Relaxed structures: amorphous Al47Hf20Zr19Si14 oxide

A learned potential made each cell by melting and quenching, and DFT then relaxed it at 0 K.

A cell of the glass, with its volume free (Al16Hf7O62Si5Zr7), relaxed in r2SCAN+rVV10:
97
Lattice="10.2959 0 0 0 10.2959 0 0 0 10.2959" pbc="T T T"
Zr 6.56 2.73 0.092
O 3.434 7.985 0.116
O 1.049 0.496 0.195
Al 1.937 2.168 0.195
O 0.417 3.242 0.437
O 7.755 6.606 0.362
O 1.285 6.313 0.559
O 2.893 3.81 0.835
Hf 4.995 9.662 0.919
Zr 9.674 7.119 1.041
O 5.261 1.574 1.093
Al 6.229 6.187 1.182
O 5.4 4.468 1.308
Al 9.219 2.632 1.431
Al 2.334 7.612 1.466
O 7.814 3.724 1.589
O 5.688 7.789 1.663
O 2.638 1.528 1.759
O 0.776 8.558 1.855
Al 1.705 10.289 1.872
Hf 1.359 4.619 2.179
O 3.115 9.118 2.35
O 8.862 1.224 2.464
Zr 4.174 2.832 2.48
O 9.962 5.636 2.605
O 6.14 10.043 2.724
O 7.064 5.961 2.822
O 2.642 6.476 2.782
O 8.845 7.818 2.846
O 0.199 2.998 2.877
Al 6.788 4.147 3.104
O 6.378 2.393 3.223
Hf 6.761 8.159 3.32
O 0.729 0.318 3.42
O 2.652 3.822 3.463
Si 9.972 1.59 3.576
Al 10.253 8.893 3.631
Si 5.97 0.97 3.795
O 5.091 4.299 3.894
Al 8.669 6.044 3.91
Al 3.107 7.965 3.968
O 4.335 1.269 4.064
O 4.956 7.811 4.12
O 8.116 4.303 4.4
O 1.317 8.201 4.556
O 8.928 9.35 4.739
O 9.404 1.999 5.043
O 6.582 0.422 5.138
Zr 3.535 4.752 5.108
O 7.235 7.149 5.056
O 9.627 6.442 5.415
O 3.408 9.227 5.422
Al 3.458 0.68 5.526
O 3.222 6.718 5.489
Si 8.514 3.238 5.588
O 1.606 4.314 5.797
O 2.099 1.557 6.044
Hf 5.247 7.404 6.075
O 7.17 2.653 6.3
Zr 8.554 8.241 6.296
Al 0.327 5.335 6.391
O 5.493 5.481 6.539
Zr 1.935 8.205 6.579
O 3.863 3.451 6.672
O 9.314 4.092 6.748
O 6.39 8.821 6.854
Hf 6.608 0.512 7.127
O 4.422 0.68 7.133
Al 2.088 2.966 7.086
O 0.087 8.815 7.1
Zr 5.743 3.702 7.443
O 1.132 6.492 7.52
O 3.988 7.74 7.78
O 8.313 9.929 7.938
O 10.187 1.663 7.995
O 2.109 9.806 8.014
O 7.899 7.23 8.103
O 1.15 4.003 8.288
Si 3.317 0.576 8.385
O 6.429 1.828 8.554
O 2.599 2.017 8.748
Hf 0.102 10.156 8.699
Hf 9.541 3.307 8.825
O 7.48 4.25 8.796
Al 1.241 5.61 9.077
Al 8.059 5.854 9.099
O 4.935 3.562 9.239
O 3.057 5.685 9.182
Si 3.989 7.053 9.219
Al 7.803 8.678 9.176
O 9.737 5.487 9.435
O 3.962 0.1 9.728
O 5.278 6.23 9.837
O 9.419 8.682 9.947
O 6.431 9.34 9.939
O 8.532 2.082 10.134
Al 4.156 4.696 10.239

A cell of the glass, with its volume free (Al18Hf7O65Si5Zr7), relaxed in r2SCAN+rVV10:
102
Lattice="10.7052 0 0 0 10.7052 0 0 0 10.7052" pbc="T T T"
O 8.071 5.195 0.019
O 8.945 7.755 0.04
Al 2.869 5.579 0.12
O 2.403 7.255 0.341
Hf 5.313 1.939 0.53
O 2.042 4.134 0.642
O 10.04 10.693 0.769
O 6.319 3.651 1.005
O 6.443 9.166 1.024
O 4.322 5.226 1.056
O 10.374 5.782 1.082
Si 5.926 7.58 1.32
O 8.583 2.523 1.418
Al 7.938 4.196 1.473
Al 2.635 0.98 1.844
O 1.171 9.297 1.798
O 3.795 2.339 1.868
O 4.539 8.083 2.017
O 6.118 0.855 2.062
O 3.577 10.312 2.312
O 6.651 6.619 2.391
Al 5.314 9.918 2.38
Al 0.067 10.509 2.385
Al 7.629 1.517 2.566
Zr 2.562 8.144 2.583
Hf 3.661 4.229 2.679
O 1.146 1.256 2.787
Al 10.161 5.845 2.779
O 8.881 0.348 2.933
O 8.575 4.956 2.9
O 2.569 5.901 3.214
O 0.227 7.223 3.532
O 7.418 2.714 3.796
O 5.311 4.334 3.843
O 6.138 9.518 3.839
O 10.674 4.547 3.952
Al 6.181 5.994 3.992
O 2.459 3.429 4.164
O 10.549 9.949 4.235
Si 9.413 0.4 4.46
Al 1.133 2.202 4.457
O 2.286 8.635 4.527
O 10.011 1.929 4.642
O 5.299 1.376 4.746
Hf 8.804 3.898 4.7
O 4.887 6.87 4.675
Al 5.885 2.994 4.945
Zr 1.555 5.338 4.928
Al 0.578 8.34 4.929
O 7.476 5.552 5.174
O 8.233 0.108 5.483
O 2.105 1.129 5.547
Hf 6.039 10.483 5.489
O 0.387 6.717 5.973
Al 4.913 7.868 6.026
O 0.933 3.412 6.066
O 4.284 9.553 6.112
O 7.25 3.273 6.154
O 6.574 8.447 6.337
O 4.806 3.121 6.549
O 2.834 5.069 6.625
O 0.77 9.081 6.621
Hf 2.451 10.15 6.608
O 9.333 4.461 6.714
Zr 2.825 2.786 6.788
Al 7.686 5.172 6.945
O 10.473 1.295 7.297
O 8.959 8.957 7.342
O 6.651 0.668 7.394
Zr 8.746 0.372 7.522
O 4.379 7.09 7.459
Si 7.492 8.243 7.641
O 8.126 6.746 7.686
Zr 10.407 7.39 7.748
O 3.186 1.044 7.855
Zr 6.299 2.605 7.915
Hf 10.449 3.189 7.86
Si 3.23 6.072 7.852
O 6.639 4.671 8.297
O 1.874 6.884 8.303
O 8.47 2.331 8.526
O 1.776 3.257 8.518
O 2.709 9.488 8.788
O 6.78 8.945 8.883
O 10.148 5.875 9.144
O 3.725 5.354 9.247
Al 3.211 0.302 9.446
O 0.306 8.589 9.399
O 8.99 10.432 9.388
O 5.055 2.961 9.512
Al 1.968 8.123 9.591
O 10.559 2.729 9.975
Zr 5.81 5.04 10.149
Al 6.36 10.032 10.147
O 4.737 0.112 10.262
Al 1.586 2.883 10.255
O 7.024 1.013 10.354
Hf 9.045 1.505 10.438
Al 9.795 9.247 10.442
O 5.852 6.954 10.541
Si 9.404 6.196 10.568
O 2.313 1.258 10.698

A cell of the glass, with its volume free (Al16Hf7O62Si5Zr7), relaxed in r2SCAN+rVV10:
97
Lattice="10.4093 0 0 0 10.4093 0 0 0 10.4093" pbc="T T T"
Al 10.053 6.399 0.034
O 4.555 8.253 0.149
O 2.008 2.492 0.16
O 0.626 5.002 0.207
Hf 2.41 9.126 0.218
Al 7.794 1.976 0.273
O 5.362 5.4 0.446
O 7.45 3.652 0.539
O 3.568 0.263 0.869
O 0.609 9.85 0.86
Al 7.897 7.521 0.965
Zr 5.556 9.942 1.132
O 7.175 0.743 1.274
Hf 0.561 1.497 1.29
O 9.683 7.586 1.278
Zr 2.301 4.358 1.562
O 2.941 6.339 1.551
Zr 6.348 4.665 2.098
O 7.205 8.881 2.145
O 4.181 3.55 2.184
O 7.164 6.507 2.254
Al 0.333 8.625 2.269
O 2.293 8.792 2.274
O 0.678 3.33 2.366
O 9.375 1.22 2.456
O 4.942 1.011 2.643
Al 8.155 10.358 2.677
O 4.757 8.808 2.774
O 1.503 0.822 3.135
O 8.276 3.921 3.223
Al 6.136 7.664 3.232
Si 4.702 2.494 3.309
Hf 3.314 10.332 3.291
O 9.643 9.455 3.428
O 4.991 6.321 3.548
Zr 3.083 7.021 3.473
O 0.809 7.391 3.474
O 6.137 3.119 3.645
O 2.409 5.024 3.575
Al 9.947 3.752 3.698
Al 10.314 0.756 4.054
O 7.455 0.638 4.215
Al 7.772 2.542 4.39
O 3.794 2.139 4.572
O 9.622 2.271 4.688
O 0.116 4.946 4.817
O 6.822 8.253 4.823
O 2.761 9.021 4.863
Si 1.702 4.997 5.102
O 4.875 10.226 5.09
Zr 0.515 8.16 5.256
Al 6.589 9.981 5.318
O 2.132 6.568 5.467
O 0.348 10.243 5.517
O 7.103 5.449 5.714
O 2.26 3.763 5.926
Al 7.554 7.072 5.943
O 7.296 2.834 6.087
Si 3.666 9.77 6.064
Al 3.62 2.695 6.339
O 9.162 7.785 6.282
O 2.819 0.703 6.483
Si 6.579 4.19 6.566
O 4.937 4.027 6.666
O 6.897 10.145 7.101
O 1.289 8.553 7.185
O 4.194 8.857 7.254
Hf 1.027 0.221 7.38
O 4.953 1.576 7.518
O 7.061 7.507 7.575
O 1.2 5.515 7.792
O 0.595 2.093 7.933
O 9.484 0.023 8.141
Si 6.246 0.857 8.125
O 3.08 3.01 8.185
O 6.794 4.487 8.213
Al 1.367 7.155 8.219
Hf 8.699 8.588 8.26
Al 9.332 1.912 8.544
Zr 5.472 8.182 8.617
O 9.381 3.75 8.746
O 4.62 6.426 8.674
O 7.474 1.67 8.863
Hf 1.209 3.928 8.86
Zr 4.731 4.305 8.881
O 10.179 7.492 9.025
O 2.247 10.359 9.044
O 5.459 0.007 9.358
Hf 3.623 1.497 9.466
Al 8.006 4.547 9.491
O 2.34 7.401 9.642
O 3.027 4.806 9.948
O 7.403 8.561 9.9
O 5.062 2.677 10.03
O 8.326 6.087 10.222
O 9.508 1.726 10.327
Al 3.849 6.448 10.407

A cell of the glass, with its volume free (Al18Hf8O65Si5Zr6), relaxed in r2SCAN+rVV10:
102
Lattice="10.5737 0 0 0 10.5737 0 0 0 10.5737" pbc="T T T"
O 2.982 2.055 0.103
Hf 0.918 2.529 0.06
O 7.045 5.957 0.109
Hf 6.595 1.402 0.217
O 1.619 6.736 0.172
O 9.64 1.931 0.346
O 0.589 4.538 0.452
Al 3.52 0.473 0.574
Al 6.119 7.302 0.811
Al 9.416 0.334 0.922
O 6.659 3.224 0.97
O 1.249 9.009 0.974
Hf 3.045 7.902 1.071
O 5.199 0.408 1.157
O 10.035 6.917 1.517
O 7.744 0.344 1.673
Al 0.96 5.768 1.655
O 2.888 5.671 1.893
O 4.84 8.126 1.998
O 2.651 0.305 2.062
O 7.307 7.81 2.098
O 1.108 2.492 2.168
Hf 6.153 9.593 2.392
O 5.428 5.037 2.466
O 10.183 10.481 2.471
Al 8.679 6.93 2.648
Al 1.333 9.763 2.643
O 3.741 3.081 2.783
Si 3.867 4.707 2.813
O 8.919 2.635 2.997
Zr 7.009 3.804 2.99
O 8.387 5.231 3.048
Al 2.486 1.79 3.123
O 1.967 8.029 3.192
O 0.726 5.365 3.384
O 4.93 0.01 3.707
Zr 8.728 0.685 3.733
Zr 0.084 3.36 3.748
O 6.774 1.891 3.813
O 7.449 9.65 4.028
O 1.67 0.187 4.177
O 3.437 5.232 4.354
O 8.818 7.196 4.463
Si 5.587 1.132 4.621
O 1.903 2.723 4.624
Hf 1.881 6.566 4.624
O 10.144 1.591 4.986
O 6.851 4.651 4.983
Al 8.404 5.53 4.971
O 10.016 9.733 5.066
O 9.68 4.371 5.259
Si 0.579 0.325 5.358
O 4.67 2.196 5.41
O 5.277 8.284 5.512
Al 6.722 9.218 5.604
Al 9.448 8.228 5.778
O 6.365 0.371 5.881
Zr 3.146 3.629 6.004
O 1.588 4.955 6.21
O 0.286 7.197 6.169
O 2.684 7.797 6.162
Si 4.074 8.627 6.533
O 7.965 8.641 6.701
O 1.226 0.287 6.818
O 3.876 10.209 6.777
Zr 6.398 4.527 6.948
O 4.464 4.932 6.915
O 8.375 5.609 7
O 6.797 2.548 7.238
Zr 10.325 4.72 7.152
Hf 5.122 1.095 7.438
O 3.529 2.417 7.611
Al 1.5 7.3 7.575
O 9.786 3.033 7.946
O 9.593 10.253 7.889
O 4.405 7.959 7.985
O 6.2 6.185 8.207
Si 0.592 10.383 8.257
Al 8.191 2.531 8.393
O 5.985 10.001 8.353
O 2.638 6.235 8.477
O 0.206 6.119 8.649
Al 4.412 6.164 8.613
O 1.015 8.755 8.562
Hf 7.975 9.457 8.76
Al 7.794 6.078 8.926
O 1.917 3.706 9.103
O 7.537 4.133 9.057
O 8.711 7.546 9.176
O 7.821 1.033 9.268
Al 3.621 2.993 9.307
O 5.182 1.857 9.414
Al 4.995 8.848 9.409
O 1.03 0.759 9.454
O 4.634 4.479 9.607
Al 1.542 5.338 9.603
Al 6.248 4.443 10.329
O 4.574 7.105 10.3
Hf 10.485 7.928 10.308
O 3.594 9.497 10.308
O 6.494 8.828 10.43
O 9.334 9.559 10.434

A cell of the glass, with its volume free (Al16Hf7O62Si5Zr7), relaxed in r2SCAN+rVV10:
97
Lattice="10.5391 0 0 0 10.5391 0 0 0 10.5391" pbc="T T T"
Al 2.842 8.965 0.142
O 1.211 9.571 0.104
Zr 4.404 4.696 0.335
O 4.427 9.756 0.3
Al 0.734 3.902 0.446
O 6.372 5.104 0.433
Al 8.872 8.596 0.431
O 7.021 2.214 0.474
Si 5.893 9.173 0.751
O 8.326 6.82 0.893
O 8.903 10.407 0.935
Hf 0.282 0.514 1.05
O 10.117 5.005 1.138
O 2.457 4.033 1.302
O 2.529 0.802 1.374
O 0.586 2.428 1.435
Al 7.607 0.962 1.473
O 5.687 7.825 1.587
O 10.115 8.22 1.728
O 6.181 10.426 1.818
O 2.863 8.533 1.904
O 4.051 5.9 1.991
Al 2.306 2.404 2.115
Al 9.904 6.475 2.074
Zr 6.86 6.014 2.299
Zr 4.104 0.117 2.454
O 1.141 6.563 2.538
Al 1.14 8.394 2.647
Al 4.316 7.507 2.763
O 0.691 10.271 2.843
O 3.978 2.053 2.92
O 8.238 1.495 2.991
O 6.829 4.187 3.008
Zr 2.492 5.23 3.271
O 8.714 6.177 3.425
O 1.862 3.098 3.732
O 4.539 9.137 3.747
O 5.699 6.677 3.85
Zr 7.567 2.808 4.183
O 3.137 7.022 4.22
Al 10.53 10.085 4.419
O 0.873 8.504 4.461
O 4.085 4.546 4.643
O 9.419 3.766 4.813
O 1.013 5.25 4.756
O 5.733 2.107 4.924
O 8.968 9.413 4.858
Hf 3.636 2.56 4.98
Al 0.669 3.511 5.06
Al 8.771 5.44 5.054
Al 4.101 8.203 5.145
O 3.108 0.535 5.164
O 10.531 1.201 5.172
Al 5.333 5.689 5.347
O 7.071 5.001 5.71
Hf 1.108 6.979 5.82
O 8.029 1.839 6.081
O 1.995 3.23 6.262
O 9.668 6.307 6.256
O 5.074 7.309 6.26
O 2.861 8.631 6.336
Si 8.367 9.471 6.314
Si 9.542 1.412 6.444
O 6.87 10.103 6.369
Si 3.074 10.295 6.607
Hf 6.056 1.45 6.834
O 4.243 2.438 6.983
O 2.349 5.858 7.043
O 4.925 5.065 7.226
O 4.604 10.248 7.197
O 9.406 10.483 7.203
O 0.32 8.096 7.297
O 8.014 8.235 7.322
O 10.177 2.555 7.385
O 1.871 0.205 7.547
Al 6.66 4.736 7.483
Zr 3.117 3.944 7.85
Zr 3.743 7.068 7.965
Al 9.381 7.109 7.954
O 6.71 3.072 8.073
Hf 6.307 9.234 8.253
O 7.677 5.77 8.405
Hf 0.671 9.518 8.664
O 6.288 0.664 8.795
Si 0.076 2.503 8.933
O 5.231 7.836 9.018
O 10.069 5.973 9.131
O 2.53 8.337 9.064
O 1.457 3.37 9.272
O 3.466 5.531 9.384
O 9.556 8.53 9.368
O 0.135 0.977 9.466
Al 6.116 2.263 9.583
O 4.503 3.035 9.722
O 9.611 3.332 9.89
Hf 8.626 5.161 10.089
O 7.119 9.053 10.26

A cell of the glass, with its volume free (Al18Hf7O65Si5Zr7), relaxed in r2SCAN+rVV10:
102
Lattice="10.5502 0 0 0 10.5502 0 0 0 10.5502" pbc="T T T"
O 4.646 3.411 0.021
O 7.462 4.488 0.017
O 10.348 10.402 0.092
Al 0.248 4.147 0.243
Hf 5.852 10.111 0.514
O 9.773 5.516 0.733
O 10.524 2.49 0.781
O 4.39 8.665 0.846
O 6.587 1.367 0.988
O 4.033 6.147 1.239
Al 4.843 2.06 1.261
Al 8.14 5.177 1.542
Al 7.859 8.195 1.54
O 3.087 2.452 1.728
Zr 2.961 4.404 1.663
O 7.041 6.631 1.694
O 1.966 10.348 1.744
O 1.054 7.409 1.804
Zr 10.366 10.346 2.11
O 6.5 9.102 2.175
O 8.45 3.579 2.305
O 0.879 4.34 2.254
Al 0.118 5.98 2.282
O 9.272 8.753 2.322
Al 7.419 2.083 2.435
O 4.562 0.596 2.508
O 9.052 1.22 2.489
O 5.714 3.17 2.511
Al 10.118 2.796 2.591
Hf 5.098 7.626 2.563
Al 2.679 1.081 2.779
O 0.909 1.54 3.232
O 9.185 6.007 3.17
Si 1.629 7.851 3.223
O 3.202 7.889 3.454
O 4.838 6.045 3.788
O 0.894 9.186 3.885
O 6.982 1.215 3.986
O 3.235 4.09 3.953
O 1.184 6.509 4.101
Hf 5.525 4.185 4.214
Hf 5.072 0.578 4.498
O 3.097 1.186 4.505
O 5.279 8.989 4.506
O 10.019 3.087 4.551
O 7.134 7.093 4.64
Al 8.846 6.772 4.672
O 7.363 4.243 4.843
Al 0.43 1.67 4.941
Zr 3.028 5.974 4.904
O 9.911 0.247 5.174
O 5.094 2.551 5.297
O 7.836 9.382 5.257
Al 7.814 0.542 5.442
Si 6.565 8.427 5.355
Si 0.172 9.39 5.366
O 9.916 8.01 5.648
Hf 3.224 2.871 5.924
Hf 8.799 3.824 5.941
O 4.626 4.996 6.073
O 9.133 5.784 6.158
O 6.159 0.315 6.325
O 2.033 4.573 6.3
O 1.383 1.85 6.392
O 8.284 1.888 6.516
O 3.229 7.276 6.498
O 1.302 9.601 6.505
O 6.092 7.929 6.893
O 3.732 1.115 7.042
Al 2.108 0.462 7.416
Hf 4.795 6.413 7.489
Zr 9.423 7.256 7.636
Al 5.217 0.542 7.777
O 0.625 6.263 8.034
O 8.284 8.947 8.009
O 3.567 3.425 8.11
O 8.125 3.845 8.077
Zr 1.946 7.971 8.122
Al 7.786 2.08 8.194
Zr 1.763 4.595 8.345
O 3.036 9.681 8.314
O 5.96 2.13 8.495
O 5.776 4.748 8.564
O 7.814 6.444 8.655
Al 6.716 8.405 8.669
O 0.028 8.665 8.665
O 3.221 6.197 8.801
O 8.923 1.045 9.043
O 0.198 3.447 9.045
Si 4.925 3.368 9.005
O 5.911 9.992 8.961
O 1.467 0.957 9.053
Si 7.375 4.939 9.075
O 5.363 7.379 9.28
Al 9.197 9.729 9.389
Al 10.513 1.636 9.767
O 2.338 8.115 10.097
Zr 2.532 10.164 10.35
Al 3.892 7.202 10.354
O 7.754 8.968 10.435
O 4.2 0.727 10.511
O 1.93 4.655 10.484
